Relaxed surfaces of MgZr2N3 (I4/mmm)

Miller indices refer to the conventional cell with roughly a = 3.2 Å, c = 13.5 Å. A slab's termination, or an adsorbate's site, needn't be the most stable one. Unless it was free, the lattice is the bulk crystal's, which may come from another functional.

A (001) slab (2 Mg, 6 N and 4 Zr atoms), relaxed in RPBE:
12
Lattice="3.2322 0 0 0 3.2322 0 0 0 26.3802" pbc="T T F"
N 0 0 7.492
Zr 1.616 1.616 7.693
N 1.616 1.616 9.741
Mg 0 0 9.796
N 0 0 12.023
Zr 1.616 1.616 12.012
Zr 0 0 14.368
N 1.616 1.616 14.357
N 0 0 16.64
Mg 1.616 1.616 16.584
Zr 0 0 18.687
N 1.616 1.616 18.888

A (001) slab with H added as an adsorbate (1 H, 8 Mg, 24 N and 16 Zr atoms), relaxed in RPBE with the first 32 atoms held:
49
Lattice="6.4645 0 0 0 6.4645 0 0 0 26.3802" pbc="T T F"
N 0 0 6.242
N 3.232 0 6.242
N 0 3.232 6.242
N 3.232 3.232 6.242
Zr 1.616 1.616 6.443
Zr 4.848 1.616 6.443
Zr 1.616 4.848 6.443
Zr 4.848 4.848 6.443
Mg 0 0 8.546
Mg 3.232 0 8.546
N 1.616 1.616 8.491
N 4.848 1.616 8.491
Mg 0 3.232 8.546
Mg 3.232 3.232 8.546
N 1.616 4.848 8.491
N 4.848 4.848 8.491
N 0 0 10.773
N 3.232 0 10.773
Zr 1.616 1.616 10.762
Zr 4.848 1.616 10.762
N 0 3.232 10.773
N 3.232 3.232 10.773
Zr 1.616 4.848 10.762
Zr 4.848 4.848 10.762
Zr 0 0 13.118
Zr 3.232 0 13.118
N 1.616 1.616 13.107
N 4.848 1.616 13.107
Zr 0 3.232 13.118
Zr 3.232 3.232 13.118
N 1.616 4.848 13.107
N 4.848 4.848 13.107
Mg 1.616 1.616 15.269
Mg 4.849 1.616 15.348
Mg 1.616 4.848 15.348
Mg 4.849 4.848 15.309
N 0.017 0.018 15.436
N 3.215 0.018 15.436
N 0.017 3.215 15.436
N 3.215 3.215 15.436
Zr 3.274 3.275 17.461
Zr 6.422 3.274 17.461
Zr 3.274 6.422 17.461
Zr 6.422 6.422 17.461
N 4.848 1.616 17.69
N 1.616 4.848 17.69
N 4.848 4.848 17.652
N 1.616 1.616 17.948
H 1.617 1.616 18.985

A (001) slab with H added as an adsorbate (1 H, 8 Mg, 24 N and 16 Zr atoms), relaxed in RPBE with the first 32 atoms held:
49
Lattice="6.4645 0 0 0 6.4645 0 0 0 26.3802" pbc="T T F"
N 0 0 6.242
N 3.232 0 6.242
N 0 3.232 6.242
N 3.232 3.232 6.242
Zr 1.616 1.616 6.443
Zr 4.848 1.616 6.443
Zr 1.616 4.848 6.443
Zr 4.848 4.848 6.443
Mg 0 0 8.546
Mg 3.232 0 8.546
N 1.616 1.616 8.491
N 4.848 1.616 8.491
Mg 0 3.232 8.546
Mg 3.232 3.232 8.546
N 1.616 4.848 8.491
N 4.848 4.848 8.491
N 0 0 10.773
N 3.232 0 10.773
Zr 1.616 1.616 10.762
Zr 4.848 1.616 10.762
N 0 3.232 10.773
N 3.232 3.232 10.773
Zr 1.616 4.848 10.762
Zr 4.848 4.848 10.762
Zr 0 0 13.118
Zr 3.232 0 13.118
N 1.616 1.616 13.107
N 4.848 1.616 13.107
Zr 0 3.232 13.118
Zr 3.232 3.232 13.118
N 1.616 4.848 13.107
N 4.848 4.848 13.107
N 0 0 15.267
Mg 1.565 1.565 15.34
Mg 4.899 1.565 15.34
N 3.232 3.232 15.337
Mg 1.565 4.899 15.34
Mg 4.899 4.899 15.34
N 3.232 0 15.364
N 0 3.232 15.364
Zr 3.232 0 17.426
Zr 0 3.232 17.426
Zr 3.232 3.232 17.381
N 1.619 1.619 17.585
N 4.845 1.619 17.585
N 1.619 4.845 17.585
N 4.845 4.845 17.585
Zr 0 0 17.737
H 0 0 19.667

A (001) slab with H added as an adsorbate (1 H, 8 Mg, 24 N and 16 Zr atoms), relaxed in RPBE with the first 32 atoms held:
49
Lattice="6.4645 0 0 0 6.4645 0 0 0 26.3802" pbc="T T F"
N 0 0 6.242
N 3.232 0 6.242
N 0 3.232 6.242
N 3.232 3.232 6.242
Zr 1.616 1.616 6.443
Zr 4.848 1.616 6.443
Zr 1.616 4.848 6.443
Zr 4.848 4.848 6.443
Mg 0 0 8.546
Mg 3.232 0 8.546
N 1.616 1.616 8.491
N 4.848 1.616 8.491
Mg 0 3.232 8.546
Mg 3.232 3.232 8.546
N 1.616 4.848 8.491
N 4.848 4.848 8.491
N 0 0 10.773
N 3.232 0 10.773
Zr 1.616 1.616 10.762
Zr 4.848 1.616 10.762
N 0 3.232 10.773
N 3.232 3.232 10.773
Zr 1.616 4.848 10.762
Zr 4.848 4.848 10.762
Zr 0 0 13.118
Zr 3.232 0 13.118
N 1.616 1.616 13.107
N 4.848 1.616 13.107
Zr 0 3.232 13.118
Zr 3.232 3.232 13.118
N 1.616 4.848 13.107
N 4.848 4.848 13.107
N 3.232 0.036 15.306
Mg 1.569 1.618 15.343
Mg 4.895 1.618 15.343
N 3.232 3.198 15.307
Mg 1.583 4.846 15.309
Mg 4.881 4.846 15.309
N 0 3.244 15.375
N 0 6.453 15.381
Zr 3.232 3.259 17.365
N 1.724 4.849 17.448
N 4.741 4.849 17.448
Zr 3.232 6.441 17.364
Zr 0 6.419 17.546
N 1.595 1.615 17.629
N 4.869 1.615 17.629
Zr 0 3.265 17.557
H 0 4.811 19.085
